Relaxed structures: amorphous SiO2/HfO2 with an oxide layer of 50% Pb and 50% Zr

Each slab has the added oxide between SiO2 below and HfO2 above. Learned potentials melted, quenched and relaxed it. DFT then relaxed only its middle, for up to 12 steps.

A slab (Hf24O108Pb4Si24Zr4), relaxed in r2SCAN:
164
Lattice="10.5 0 0 0 10.5 0 0 0 29" pbc="T T F"
O 8.869 8.301 5.083
O 10.175 5.834 5.204
O 0.759 0.532 5.34
O 6.502 7.397 5.33
O 6.655 10.052 5.333
O 0.396 3.266 5.386
O 6.299 2.237 5.469
O 8.28 4 5.484
O 0.887 8.255 5.645
Si 7.415 8.677 5.727
Si 10.03 7.358 5.771
Si 9.808 4.388 5.879
O 5.803 4.938 5.882
Si 6.811 3.659 6.076
Si 0.844 1.93 6.191
Si 6.358 0.833 6.314
Si 0.954 9.727 6.326
Si 6.037 6.415 6.525
O 2.39 1.992 6.754
O 4.859 0.7 7.03
O 2.43 9.941 6.994
O 7.738 0.859 7.213
O 4.779 7.23 7.167
O 9.678 7.114 7.334
O 10.159 9.803 7.348
O 10.222 1.77 7.391
O 7.6 8.695 7.37
Si 3.263 0.778 7.465
O 9.866 4.404 7.493
O 6.827 3.411 7.673
O 7.197 6.24 7.684
Si 9.21 0.554 7.86
Si 8.287 7.394 8.102
O 2.878 5.903 8.235
O 4.265 3.652 8.491
Si 3.914 7.117 8.51
O 1.595 3.801 8.845
Si 5.809 3.382 8.912
O 3.132 1.007 9.048
Si 0.037 4.255 8.957
Si 3.009 4.498 9.035
O 3.12 8.39 9.068
O 8.966 0.325 9.434
O 5.969 1.97 9.634
O 4.94 6.745 9.738
O 8.583 7.457 9.675
O 10.427 5.622 9.817
O 9.938 3.095 9.92
O 6.13 4.509 10.047
O 0.678 8.113 9.968
Si 10.01 7.094 10.4
Si 2.196 8.411 10.438
Si 2.812 0.88 10.619
O 3.487 4.74 10.595
Si 4.976 5.453 10.74
Si 8.568 0.195 11.014
O 2.291 9.922 10.978
O 1.615 1.888 11.101
O 6.946 0.315 11.249
Si 5.838 1.508 11.192
Si 0.09 2.486 11.315
O 4.244 1.104 11.395
O 2.744 7.421 11.579
O 9.396 1.436 11.735
O 8.995 9.325 11.687
O 9.937 6.963 12.018
Pb 7.847 4.086 12.118
O 5.406 5.847 12.217
O 6.188 2.613 12.292
O 0.126 3.619 12.449
Pb 4.822 8.028 12.388
Pb 1.063 5.62 13.028
Hf 9.516 8.614 13.495
O 0.578 9.794 13.478
Pb 3.653 2.357 14.059
O 7.899 9.551 14.24
O 3.304 10.434 14.183
O 8.072 3.91 14.37
O 9.552 6.597 14.55
O 3.917 7.685 14.552
O 6.822 7.32 14.792
Si 3.881 9.241 15.113
Zr 1.22 0.056 15.17
Si 6.943 8.847 15.348
O 3.382 4.18 15.422
O 1.893 2.015 15.49
Hf 7.665 5.623 15.462
O 5.449 9.541 15.46
O 9.789 0.789 15.591
O 1.747 6.063 15.721
O 10.304 8.834 15.711
Zr 8.725 2.468 15.777
Hf 3.812 6.14 16.019
O 2.553 9.195 16.111
O 5.76 5.48 16.285
Hf 0.048 6.892 16.347
O 10.227 3.425 16.578
Zr 1.932 3.725 16.846
O 7.615 3.907 16.846
O 7.691 8.949 16.795
O 8.785 6.104 17.037
Zr 9.335 9.975 17.268
O 8.096 1.218 17.395
O 3.771 7.496 17.583
O 0.877 0.119 17.658
O 3.661 4.965 17.799
O 0.642 5.309 17.896
O 4.973 2.534 18.017
Hf 5.811 4.263 18.003
O 4.061 10.291 18.022
O 0.245 8.046 18.099
Hf 2.448 9.224 18.196
Hf 9.172 4.382 18.309
O 2.146 2.513 18.468
O 7.359 3.502 19.182
Hf 4.183 1.244 19.251
Hf 0.708 1.36 19.338
O 9.758 2.72 19.281
Hf 3.847 6.411 19.336
Hf 7.757 1.581 19.399
O 9.373 0.163 19.549
Hf 0.701 6.603 19.496
O 5.602 5.458 19.634
O 2.384 7.901 19.693
O 6.01 0.595 19.837
O 2.356 0.194 19.881
O 9.475 5.574 19.882
O 2.284 5.362 19.958
O 0.639 1.425 21.521
O 4.143 1.421 21.52
O 7.647 1.424 21.524
O 0.643 6.676 21.533
O 4.145 6.671 21.529
O 7.65 6.673 21.529
O 0.646 4.149 21.729
O 4.143 4.144 21.718
O 7.648 4.147 21.724
O 0.647 9.396 21.721
O 4.148 9.394 21.715
O 7.651 9.396 21.718
Hf 2.397 0.011 22
Hf 5.899 0.011 22.004
Hf 9.398 0.015 22.007
Hf 2.396 5.263 22.016
Hf 5.895 5.262 22.01
Hf 9.397 5.265 22.017
Hf 0.644 2.673 23.111
Hf 4.143 2.673 23.106
Hf 7.645 2.676 23.11
Hf 0.648 7.929 23.116
Hf 4.149 7.927 23.11
Hf 7.65 7.927 23.111
O 2.393 1.38 23.471
O 5.894 1.38 23.477
O 9.395 1.383 23.481
O 2.397 3.822 23.543
O 5.892 3.822 23.533
O 9.394 3.824 23.543
O 2.397 6.634 23.487
O 5.9 6.631 23.481
O 9.397 6.635 23.491
O 2.4 9.076 23.534
O 5.899 9.074 23.532
O 9.399 9.079 23.538

A slab (Hf24O108Pb4Si24Zr4), relaxed in r2SCAN:
164
Lattice="10.5 0 0 0 10.5 0 0 0 29" pbc="T T F"
O 4.819 0.511 5.084
O 2.461 5.691 5.248
O 5.513 8.206 5.236
O 10.147 10.12 5.324
O 2.208 0.648 5.412
O 3.628 3.132 5.439
O 5.112 5.533 5.425
O 7.657 6.452 5.39
O 1.726 8.403 5.351
O 7.354 10.024 5.352
O 10.402 6.494 5.618
Si 5.764 9.775 5.68
Si 3.611 1.467 5.761
Si 6.106 6.777 5.828
Si 1.202 9.896 5.831
Si 3.704 4.766 5.851
Si 1.471 6.856 5.886
Si 8.765 9.824 6.169
Si 8.962 6.721 6.36
O 8.879 8.307 6.765
O 5.441 9.821 7.287
O 8.666 0.412 7.359
O 3.866 1.414 7.361
O 6.324 6.992 7.434
O 1.096 9.805 7.435
O 8.414 3.063 7.506
O 3.632 4.993 7.471
O 1.766 6.825 7.495
O 8.94 5.704 7.64
Si 5.03 0.634 8.178
O 6.371 1.542 8.228
Si 7.987 1.631 8.156
Si 3.048 6.274 8.316
Si 8.961 4.293 8.436
O 4.09 7.516 8.515
O 0.04 3.918 8.797
Si 5.648 7.169 8.885
Si 1.155 10.42 8.916
O 1.331 1.551 9.007
O 5.641 5.674 9.561
O 2.346 9.559 9.552
O 4.673 0.087 9.675
O 8.336 1.585 9.739
O 7.977 4.308 9.707
O 2.4 5.995 9.723
O 10.316 10.066 9.732
Si 0.854 2.895 9.802
O 6.488 8.098 9.948
Si 6.76 5.014 10.503
Si 3.596 9.71 10.54
O 2.067 3.665 10.566
O 10.361 2.478 11.023
Si 1.831 5.245 11.001
O 8.909 8.354 11.021
O 3.999 8.229 11.147
Si 8.925 1.777 11.216
Si 9.883 9.605 11.215
O 7.562 6.166 11.309
Si 7.429 7.789 11.289
O 0.278 5.345 11.402
O 6.05 4.004 11.542
O 3.063 0.031 11.831
O 9.051 0.331 11.911
O 0.672 9.276 12.114
O 2.645 6.006 12.188
O 8.182 2.812 12.26
Si 3.562 7.335 12.471
O 7.012 8.185 12.802
Si 6.802 3.528 12.915
Zr 9.721 4.564 12.91
Si 2.008 9.842 12.882
O 4.779 6.714 13.287
O 2.731 8.429 13.392
O 7.477 4.856 13.633
O 0.191 3.102 13.715
O 5.997 2.577 13.864
O 1.67 0.35 14.033
O 10.132 5.827 14.271
Zr 6.517 6.888 14.286
O 3.199 2.588 15.149
Zr 1.265 2.167 15.152
Pb 1.765 5.811 15.238
Pb 9.897 9.182 15.595
Zr 5.051 2.488 15.707
O 5.368 7.684 15.811
O 7.773 7.071 15.86
Pb 3.807 9.363 16.003
Pb 8.724 4.932 16.134
O 5.477 0.535 16.25
O 0.831 3.932 16.229
O 0.948 7.676 16.221
O 0.445 0.7 16.265
O 5.876 4.219 16.302
Hf 6.373 7.518 17.613
O 4.745 2.428 17.872
O 10.083 5.828 17.935
O 10.03 9.241 17.91
O 7.348 9.364 17.891
O 2.025 2.254 18.042
O 7.437 5.71 18.038
O 2.114 5.77 18.003
O 2.082 9.427 18.043
O 7.228 2.291 18.099
O 10.004 2.369 18.074
Hf 6.068 0.544 18.25
Hf 0.856 7.551 18.242
O 4.83 8.964 18.221
Hf 0.678 0.613 18.287
Hf 0.751 4.012 18.298
Hf 6.011 4.138 18.361
O 4.994 6.167 18.452
Hf 3.417 2.316 19.487
Hf 3.386 5.705 19.54
Hf 8.649 9.27 19.521
O 4.586 0.611 19.642
Hf 8.65 2.324 19.561
Hf 8.745 5.859 19.594
Hf 3.368 9.454 19.558
O 9.787 0.518 19.761
O 4.546 4.026 19.779
O 9.819 4.11 19.811
O 9.948 7.574 19.789
O 2.372 7.573 19.912
O 7.338 7.582 19.917
O 7.292 0.49 19.993
O 2.065 0.573 20.008
O 2.055 4.046 19.969
O 7.304 4.068 20.026
O 3.233 2.307 21.657
O 8.486 2.307 21.675
O 3.229 5.805 21.656
O 8.481 5.81 21.674
O 3.235 9.32 21.658
O 8.49 9.316 21.675
O 0.704 2.307 21.861
O 5.96 2.309 21.867
O 0.701 5.806 21.858
O 5.955 5.811 21.861
O 0.706 9.309 21.863
O 5.961 9.312 21.866
Hf 1.821 0.559 22.143
Hf 1.817 4.057 22.141
Hf 1.816 7.557 22.139
Hf 7.075 0.56 22.16
Hf 7.071 4.059 22.157
Hf 7.07 7.56 22.158
Hf 4.48 2.308 23.248
Hf 4.479 5.808 23.245
Hf 4.483 9.312 23.246
Hf 9.738 2.304 23.258
Hf 9.735 5.805 23.257
Hf 9.74 9.307 23.258
O 3.19 0.563 23.619
O 8.444 0.559 23.636
O 3.186 4.06 23.614
O 8.44 4.058 23.631
O 3.187 7.561 23.608
O 8.441 7.559 23.631
O 0.387 0.556 23.678
O 5.63 0.559 23.68
O 0.383 4.056 23.675
O 5.626 4.061 23.675
O 0.383 7.553 23.673
O 5.625 7.559 23.676

A slab (Hf24O108Pb4Si24Zr4), relaxed in r2SCAN:
164
Lattice="10.5 0 0 0 10.5 0 0 0 29" pbc="T T F"
O 3.032 5.545 5.011
O 1.016 7.548 5.045
O 3.666 2.724 5.087
O 10.329 9.98 5.236
O 8.821 7.913 5.312
O 6.169 8.656 5.436
O 4.324 0.111 5.472
O 1.853 0.997 5.618
O 9.912 2.078 5.732
O 6.963 6.157 5.675
Si 2.386 6.914 5.692
O 3.54 8.05 5.673
Si 10.304 8.427 5.714
Si 3.625 4.202 5.777
Si 3.38 1.358 5.939
Si 7.364 7.682 5.979
Si 4.714 9.126 6.017
Si 0.332 0.782 6.054
O 5.187 4.408 6.144
O 7.902 3.769 6.164
O 10.488 4.592 6.456
Si 6.7 4.818 6.521
Si 9.413 3.357 6.599
O 2.556 3.998 7
O 1.871 6.428 7.176
O 10.494 8.426 7.344
Si 1.29 4.928 7.412
O 3.558 1.579 7.546
O 7.48 7.823 7.579
O 4.841 9.188 7.618
O 0.295 0.471 7.658
O 6.757 5.049 8.133
O 9.469 2.91 8.16
Si 10.331 9.633 8.433
O 4.723 3.605 8.76
Si 4.274 2.084 8.939
O 0.777 4.636 8.934
Si 7.675 8.497 9.037
O 8.806 9.696 8.969
Si 5.016 9.865 9.042
O 5.439 0.94 9.08
Si 5.53 4.962 9.2
O 4.557 6.198 9.448
Si 10.082 3.652 9.476
O 0.898 9.022 9.503
O 6.327 9.156 9.661
O 3.575 9.659 9.737
O 8.881 4.397 10.23
O 8.137 7.45 10.165
O 3.557 2.049 10.397
Si 2.116 9.527 10.421
O 0.166 2.596 10.533
O 6.277 4.826 10.657
O 1.499 0.435 10.857
Si 7.746 4.599 11.359
Si 0.8 1.638 11.661
Pb 4.323 6.351 11.685
O 2.407 8.563 11.719
Pb 7.81 0.869 11.812
Si 7.781 7.462 11.779
Si 3.546 1.818 12.025
O 6.167 7.646 12.087
O 8.148 5.93 12.204
O 7.477 3.334 12.303
O 3.642 0.247 12.45
O 2.039 2.342 12.464
O 10.115 1.004 12.567
O 8.39 8.764 12.572
O 4.777 2.501 12.774
Si 2.989 9.376 13.06
O 6.561 0.258 13.602
O 4.241 8.587 13.707
Zr 6.308 8.816 13.927
Zr 6.275 2.977 14.084
O 1.78 9.649 14.075
Pb 10.095 9.929 14.148
O 8.295 2.317 14.367
O 10.36 4.452 14.411
O 5.098 4.603 14.42
O 7.534 7.314 14.574
Si 9.091 3.565 14.938
O 7.764 4.604 15.076
O 2.468 5.938 15.567
Pb 4.35 0.349 15.688
Si 7.575 6.154 15.664
O 5.804 2.272 15.978
O 5.831 9.055 15.984
Zr 0.963 4.727 16.094
Zr 4.146 5.014 16.059
O 2.539 3.446 16.287
O 9.748 3.147 16.352
O 6.148 6.219 16.484
O 8.822 6.432 16.678
O 0.815 6.415 17.745
Hf 5.75 7.936 17.715
O 4.029 6.553 17.772
O 3.963 9.099 17.85
O 7.79 1.178 17.853
O 0.732 1.343 17.926
O 4.128 1.329 17.864
O 4.484 3.96 17.886
O 0.692 8.963 17.887
Hf 6.056 2.412 18.039
O 7.669 3.745 17.985
O 7.742 8.683 17.97
O 0.761 3.872 18.074
Hf 9.545 7.696 18.109
Hf 9.417 2.429 18.235
Hf 2.416 2.495 18.227
Hf 2.4 7.726 18.281
O 6.124 6.281 19.25
Hf 7.702 10.253 19.374
Hf 0.688 10.381 19.429
Hf 4.196 10.4 19.448
Hf 7.654 5.006 19.502
Hf 0.714 5.187 19.515
Hf 4.333 5.206 19.456
O 9.361 6.225 19.471
O 5.97 0.975 19.553
O 9.442 0.918 19.697
O 2.447 0.981 19.716
O 2.466 6.284 19.731
O 5.852 8.964 19.735
O 2.559 3.739 19.857
O 5.946 3.737 19.929
O 9.467 3.697 19.909
O 2.415 8.943 19.907
O 9.491 8.915 19.871
O 0.701 4.842 21.557
O 4.21 4.841 21.553
O 7.707 4.84 21.557
O 0.705 10.094 21.557
O 4.212 10.096 21.552
O 7.715 10.09 21.561
O 0.705 2.317 21.746
O 4.208 2.32 21.746
O 7.706 2.313 21.746
O 0.709 7.569 21.748
O 4.213 7.571 21.737
O 7.715 7.566 21.748
Hf 2.456 3.437 22.039
Hf 5.959 3.438 22.04
Hf 9.454 3.436 22.039
Hf 2.462 8.689 22.035
Hf 5.966 8.689 22.035
Hf 9.462 8.689 22.046
Hf 0.707 0.853 23.138
Hf 4.209 0.854 23.135
Hf 7.708 0.852 23.141
Hf 0.706 6.103 23.137
Hf 4.209 6.106 23.13
Hf 7.708 6.101 23.139
O 2.457 4.817 23.503
O 5.96 4.815 23.509
O 9.456 4.812 23.509
O 2.464 10.065 23.503
O 5.96 10.065 23.504
O 9.463 10.064 23.518
O 2.457 2.005 23.566
O 5.957 2.006 23.57
O 9.456 2.004 23.566
O 2.463 7.256 23.56
O 5.957 7.256 23.561
O 9.459 7.254 23.573

A slab (Hf24O108Pb4Si24Zr4), relaxed in r2SCAN:
164
Lattice="10.5 0 0 0 10.5 0 0 0 30" pbc="T T F"
O 9.397 2.346 5.481
O 0.727 4.237 5.514
O 8.346 4.826 5.488
Si 9.644 3.925 5.883
O 1.41 1.772 5.95
O 10.32 10.194 5.972
O 6.551 6.678 6.094
O 3.377 3.662 6.158
Si 10.37 1.303 6.267
Si 1.814 3.294 6.361
O 2.364 9.515 6.476
Si 7.235 5.285 6.604
O 6.019 4.172 6.749
O 4.699 8.564 6.7
Si 0.819 9.331 6.926
O 4.219 6.012 7.019
Si 4.443 4.417 7.142
Si 5.361 7.169 7.086
O 0.429 7.787 7.255
O 9.6 4.135 7.47
Si 3.451 9.07 7.604
O 9.992 1.498 7.848
O 1.483 3.366 7.959
O 7.773 5.666 8.114
O 2.749 7.837 8.441
O 0.869 9.965 8.427
Si 0.24 4.218 8.588
Si 1.226 7.245 8.603
O 5.928 7.349 8.614
O 4.053 10.207 8.607
O 4.112 3.984 8.667
O 0.948 5.666 8.7
Si 10.428 0.563 9.102
Si 7.251 6.698 9.233
O 8.358 7.853 9.474
O 6.515 9.693 9.636
O 5.634 1.515 9.725
O 9.108 10.397 9.761
Si 5.115 10.484 9.788
O 10.457 3.693 10.093
O 0.776 7.756 10.116
Si 7.989 9.297 10.138
O 0.829 1.29 10.222
Si 3.891 4.18 10.241
O 2.518 3.447 10.552
O 6.714 6.083 10.628
O 7.708 3.007 10.678
Si 1.103 2.764 10.818
O 4.008 5.708 10.765
Si 6.18 2.423 10.916
O 5.071 3.544 11.121
O 4.326 10.329 11.179
Si 5.329 6.37 11.471
O 4.928 7.91 11.543
Si 1.079 7.788 11.719
O 7.888 9.098 11.729
O 2.388 8.704 12.043
Si 3.988 9.082 12.177
Si 7.952 2.906 12.315
O 1.305 6.303 12.331
O 1.113 2.679 12.422
O 6.587 1.969 12.469
O 10.278 8.422 12.551
O 9.192 2.129 12.942
O 7.987 4.394 12.915
O 5.767 5.876 12.966
Si 8.694 8.488 12.979
O 8.176 6.993 13.4
Si 7.252 5.659 13.589
Si 0.106 2.462 13.673
O 4.434 9.424 13.656
Hf 1.637 5.362 14.026
O 8.35 9.471 14.236
O 3.386 4.606 14.323
O 0.268 3.876 14.49
O 0.404 1.279 14.71
O 7.131 5.298 15.169
O 2.189 6.705 15.299
O 7.375 2.09 15.626
Pb 0.379 9.628 15.57
Hf 7.477 0.142 15.652
Pb 3.793 9.029 15.71
Zr 3.834 5.505 16.041
O 5.029 7.139 16.089
Zr 7.253 3.785 16.573
Pb 7.156 7.41 16.595
O 5.915 9.951 16.626
Pb 0.727 2.622 16.74
O 8.962 10.243 16.832
O 1.801 0.115 16.957
O 2.233 4.594 16.981
O 9.105 4.24 17.149
O 5.3 4.415 17.1
O 3.719 8.953 18.617
O 7.255 0.865 18.745
O 3.908 0.968 18.721
O 7.139 3.606 18.698
O 7.245 6.105 18.703
O 3.793 6.236 18.664
O 7.293 8.788 18.651
O 0.251 8.976 18.702
O 0.046 1.026 18.764
O 0.163 6.229 18.776
Hf 1.976 5.14 18.871
Zr 5.53 10.063 18.868
Zr 2.016 10.206 18.854
Hf 8.992 10.077 18.966
Hf 9.075 4.846 19.097
Hf 5.369 4.788 19.171
O 0.567 3.731 19.258
O 3.418 3.806 19.455
Hf 3.729 7.598 20.239
Hf 3.893 2.1 20.335
Hf 7.227 2.19 20.264
Hf 7.259 7.486 20.278
Hf 0.256 7.61 20.281
Hf 0.078 2.146 20.362
O 5.505 8.647 20.409
O 8.913 3.367 20.483
O 2.013 8.724 20.494
O 8.981 8.656 20.504
O 1.988 1.16 20.642
O 5.557 3.337 20.584
O 5.544 0.808 20.731
O 5.493 6.129 20.739
O 2.014 6.172 20.729
O 8.95 0.833 20.758
O 8.952 6.13 20.763
O 0.237 2.038 22.421
O 3.743 2.034 22.418
O 7.243 2.036 22.419
O 0.236 7.29 22.433
O 3.742 7.286 22.43
O 7.244 7.288 22.432
O 0.245 4.763 22.626
O 3.745 4.761 22.622
O 7.247 4.761 22.624
O 0.244 10.01 22.619
O 3.744 10.007 22.616
O 7.245 10.008 22.619
Hf 1.994 0.624 22.902
Hf 5.496 0.623 22.902
Hf 8.994 0.626 22.904
Hf 1.995 5.876 22.916
Hf 5.497 5.874 22.915
Hf 8.995 5.879 22.919
Hf 0.245 3.287 24.008
Hf 3.745 3.285 24.005
Hf 7.246 3.285 24.007
Hf 0.244 8.543 24.014
Hf 3.745 8.541 24.011
Hf 7.245 8.54 24.013
O 1.994 1.993 24.372
O 5.495 1.992 24.374
O 8.993 1.993 24.379
O 1.998 4.433 24.439
O 5.495 4.432 24.437
O 8.996 4.434 24.44
O 1.992 7.247 24.386
O 5.494 7.245 24.387
O 8.992 7.247 24.394
O 1.996 9.688 24.433
O 5.494 9.688 24.433
O 8.995 9.69 24.436

A slab (Hf24O108Pb4Si24Zr4), relaxed in r2SCAN:
164
Lattice="10.5 0 0 0 10.5 0 0 0 30" pbc="T T F"
O 9.19 0.723 5.493
O 6.332 1.3 5.472
O 3.861 0.31 5.636
O 1.359 10.039 5.719
O 3.289 8.157 5.899
O 3.444 5.372 6.052
Si 7.74 1.018 6.247
Si 4.929 1.329 6.326
Si 2.856 9.693 6.282
Si 10.483 0.13 6.364
O 4.402 2.863 6.406
Si 3.821 6.833 6.678
O 5.456 6.79 6.696
Si 3.469 4.04 7.002
O 7.414 4.981 6.965
O 7.447 10.14 7.029
O 1.947 3.514 7.051
O 8.003 7.577 7.061
O 0.426 1.409 7.234
O 7.867 2.301 7.233
O 9.841 3.925 7.199
O 9.927 9.384 7.237
Si 6.879 6.454 7.39
Si 0.567 2.962 7.626
Si 8.284 3.799 7.661
Si 8.409 9.022 7.667
O 5.157 0.792 7.86
O 3.045 9.826 7.912
O 3.082 6.84 8.157
O 3.98 4.497 8.507
O 5.314 8.679 8.68
Si 4.472 10.071 8.685
O 6.716 6.516 9.009
O 0.556 2.949 9.244
O 8.104 3.951 9.253
Si 3.401 5.784 9.324
O 8.279 9.181 9.258
Si 5.74 7.532 9.761
O 4.071 0.1 10.173
O 2.131 5.452 10.21
O 4.511 6.566 10.278
O 9.102 7.27 10.731
Si 8.161 8.58 10.749
Si 0.629 2.515 10.783
Si 8.321 3.416 10.806
O 1.793 1.359 10.966
O 9.512 2.292 11.046
O 6.585 8.124 10.983
Si 3.37 1.023 11.369
O 6.896 2.97 11.462
O 8.831 4.745 11.544
O 4.297 2.355 11.622
O 1.135 3.672 11.799
Si 1.747 5.16 11.789
O 8.451 9.691 11.842
Si 9.372 6.194 11.92
O 0.524 6.208 12.129
Pb 2.353 8.504 12.153
Si 5.736 2.381 12.469
O 3.36 0.091 12.699
O 3.001 5.506 12.685
O 4.516 8.141 12.682
Pb 5.107 6.014 12.778
O 5.995 0.892 12.943
O 8.806 6.716 13.289
Si 8.466 9.851 13.489
Zr 5.152 9.712 13.714
O 5.564 3.389 13.787
O 9.887 9.148 13.935
O 8.64 0.858 13.981
O 7.094 9.116 14.086
O 2.004 8.059 14.235
Zr 10.497 7.2 14.486
O 0.468 5.278 14.781
Pb 0.031 0.69 15.095
Si 5.654 3.129 15.435
O 4.557 8.957 15.448
O 7.222 2.744 15.693
O 4.62 1.951 15.807
O 8.885 7.267 15.816
O 1.684 2.78 16.072
Pb 6.743 7.527 16.141
Zr 2.746 8.423 16.218
O 0.821 7.759 16.349
Zr 0.685 4.419 16.479
O 5.48 4.389 16.487
O 2.309 10.277 16.627
Si 8.171 3.119 16.918
O 9.023 4.489 16.944
Hf 3.037 1.681 17.037
O 9.413 10.042 17.022
O 9.268 1.952 17.093
O 2.198 5.389 17.256
Hf 9.66 8.069 17.464
Si 8.861 0.641 18.056
O 7.741 8.081 18.23
O 3.28 8.296 18.309
O 7.302 0.652 18.433
O 1.321 1.366 18.387
O 7.425 3.24 18.403
O 3.792 3.156 18.489
O 10.191 6.394 18.526
O 3.855 0.575 18.63
Hf 5.606 4.386 18.576
O 0.474 3.877 18.831
O 0.467 8.878 18.856
Hf 2.119 10.033 19.029
Hf 2.404 4.725 19.105
Hf 9.03 4.796 19.227
O 7.079 5.669 19.164
O 4.303 5.714 19.259
O 9.431 0.948 19.578
Hf 0.562 2.156 20.103
Hf 3.787 7.483 20.119
Hf 7.256 1.778 20.16
Hf 7.507 7.48 20.16
Hf 3.984 1.796 20.254
O 2.013 6.245 20.285
Hf 0.296 7.422 20.271
O 5.705 3.31 20.375
O 2.148 0.812 20.641
O 9.108 3.287 20.623
O 5.638 8.188 20.565
O 5.669 0.804 20.654
O 2.279 3.364 20.669
O 9.135 6.107 20.698
O 9.096 8.636 20.704
O 2.221 8.709 20.7
O 0.412 2.192 22.324
O 3.909 2.193 22.326
O 7.411 2.192 22.325
O 0.413 7.443 22.328
O 3.91 7.442 22.329
O 7.408 7.444 22.329
O 0.409 4.714 22.517
O 3.91 4.714 22.521
O 7.411 4.714 22.519
O 0.41 9.964 22.519
O 3.913 9.966 22.518
O 7.409 9.964 22.522
Hf 2.159 3.596 22.809
Hf 5.66 3.597 22.809
Hf 9.16 3.596 22.809
Hf 2.161 8.847 22.812
Hf 5.659 8.845 22.815
Hf 9.16 8.846 22.813
Hf 0.411 0.931 23.905
Hf 3.912 0.931 23.907
Hf 7.411 0.93 23.908
Hf 0.411 6.18 23.907
Hf 3.909 6.18 23.91
Hf 7.41 6.18 23.908
O 2.159 2.22 24.282
O 5.661 2.214 24.277
O 9.16 2.216 24.278
O 2.157 5.029 24.336
O 5.661 5.025 24.338
O 9.161 5.027 24.337
O 2.16 7.471 24.285
O 5.657 7.465 24.284
O 9.16 7.467 24.282
O 2.162 10.28 24.335
O 5.659 10.274 24.343
O 9.161 10.276 24.34

A slab (Hf24O108Pb4Si24Zr4), relaxed in r2SCAN:
164
Lattice="10.5 0 0 0 10.5 0 0 0 29" pbc="T T F"
O 3.067 4.83 5.081
O 4.667 7.1 5.149
O 5.625 4.54 5.201
O 2.52 8.545 5.276
O 5.421 1.825 5.462
O 1.335 2.779 5.49
O 0.708 10.421 5.533
Si 4.436 5.567 5.595
O 0.04 7.7 5.611
O 4.965 9.688 5.593
O 9.241 5.176 5.721
Si 4.02 8.399 5.885
O 3.071 0.876 5.982
O 7.597 3.036 5.96
Si 1.106 8.886 5.993
Si 1.522 1.25 6.096
Si 5.995 3.208 6.066
Si 2.011 4.146 6.123
Si 4.64 0.647 6.227
Si 10.241 6.297 6.389
O 1.077 5.396 6.577
Si 8.636 4.002 6.691
O 4.352 5.691 7.216
O 9.753 3.099 7.432
O 2.792 3.655 7.476
O 3.855 8.33 7.515
O 1.115 1.322 7.641
O 5.402 3.393 7.59
O 1.316 8.785 7.62
O 5.012 0.699 7.811
O 7.817 4.798 7.847
O 9.558 6.74 7.808
Si 4.153 4.334 8.075
Si 10.461 2.067 8.449
Si 2.661 8.774 8.537
Si 8.626 5.834 8.777
O 2.878 10.341 8.966
O 9.417 0.976 9.079
Si 4.393 0.345 9.269
O 3.993 4.443 9.641
O 0.745 2.823 9.678
O 9.491 4.884 9.765
O 7.807 6.799 9.789
O 2.762 8.012 9.971
O 4.978 9.514 10.072
O 4.432 1.534 10.365
Si 9.061 1.116 10.662
O 8.364 2.619 10.727
O 5.676 5.921 10.829
Si 3.786 8.84 10.971
Si 8.984 4.086 11.08
Si 4.697 4.677 11.082
Si 7.161 6.361 11.223
Si 0.711 2.602 11.282
O 8.213 10.424 11.34
O 10.471 1.178 11.482
O 5.665 3.416 11.489
Si 5.075 1.953 11.812
O 3.054 10.06 11.8
O 7.975 5.075 11.853
O 10.323 3.805 11.964
O 2.081 2.597 12.064
O 4.258 7.858 12.146
O 3.611 4.881 12.209
O 6.047 0.778 12.303
O 7.103 7.449 12.394
Si 7.534 0.333 12.788
O 4.231 2.188 13.22
Pb 2.552 6.429 13.267
O 8.384 1.551 13.359
Si 2.754 9.915 13.382
Si 2.656 2.328 13.534
Zr 5.687 8.067 13.644
O 1.668 8.787 13.666
O 7.314 9.675 13.937
O 2.208 0.828 14.048
O 4.18 9.623 14.195
O 4.657 6.545 14.415
O 2.203 3.38 14.694
Pb 7.807 2.731 15.021
Pb 0.623 9.505 15.592
Pb 4.412 4.727 15.67
O 6.014 8.394 15.738
O 8.938 0.732 15.961
O 9.763 3.177 16.096
Zr 7.709 9.623 16.145
Hf 0.941 4.202 16.17
O 9.209 8.15 16.184
O 2.395 5.706 16.293
Zr 4.456 9.552 16.265
O 5.965 0.528 16.397
O 2.651 8.628 16.382
O 1.34 3.133 17.715
O 0.145 5.449 17.653
Zr 9.43 1.686 17.765
O 7.584 2.816 17.811
Hf 2.601 7.151 17.825
O 4.524 5.622 17.928
O 4.499 8.173 17.948
O 3.989 0.24 18.011
O 0.784 0.514 18.046
O 4.225 2.781 17.985
Hf 9.378 7.1 17.964
O 0.735 8.017 17.99
O 7.493 8.299 17.954
O 7.837 0.312 18.092
O 7.708 5.71 18.053
Hf 5.983 1.621 18.242
Hf 6.058 6.916 18.524
Hf 2.531 1.685 18.551
O 9.611 3.128 19.312
Hf 7.826 4.223 19.449
Hf 4.257 4.267 19.506
Hf 0.718 4.449 19.481
Hf 0.7 9.506 19.521
O 2.431 5.676 19.635
O 9.435 8.338 19.616
O 2.535 8.402 19.607
Hf 4.236 9.45 19.634
Hf 7.781 9.535 19.635
O 6.021 3.17 19.707
O 5.938 0.423 19.913
O 2.501 3.127 19.93
O 9.51 0.34 20.013
O 9.531 5.61 20.006
O 5.987 8.345 19.987
O 2.481 0.372 20.077
O 5.979 5.635 20.059
O 0.742 4.502 21.663
O 4.239 4.5 21.665
O 7.739 4.501 21.663
O 0.741 9.752 21.661
O 4.239 9.75 21.663
O 7.741 9.751 21.66
O 0.742 1.779 21.856
O 4.241 1.778 21.857
O 7.74 1.778 21.856
O 0.742 7.029 21.857
O 4.241 7.027 21.86
O 7.742 7.027 21.856
Hf 2.49 0.665 22.146
Hf 5.99 0.665 22.145
Hf 9.491 0.666 22.145
Hf 2.49 5.914 22.148
Hf 5.991 5.914 22.148
Hf 9.491 5.915 22.147
Hf 4.241 3.25 23.247
Hf 7.741 3.25 23.246
Hf 0.742 3.25 23.246
Hf 0.741 8.502 23.246
Hf 4.242 8.5 23.247
Hf 7.742 8.501 23.244
O 2.488 4.545 23.623
O 5.99 4.546 23.622
O 9.491 4.544 23.619
O 2.489 9.796 23.62
O 5.992 9.796 23.619
O 9.489 9.795 23.617
O 2.492 2.103 23.671
O 5.991 2.105 23.671
O 9.49 2.103 23.67
O 2.491 7.354 23.672
O 5.992 7.356 23.67
O 9.491 7.354 23.671
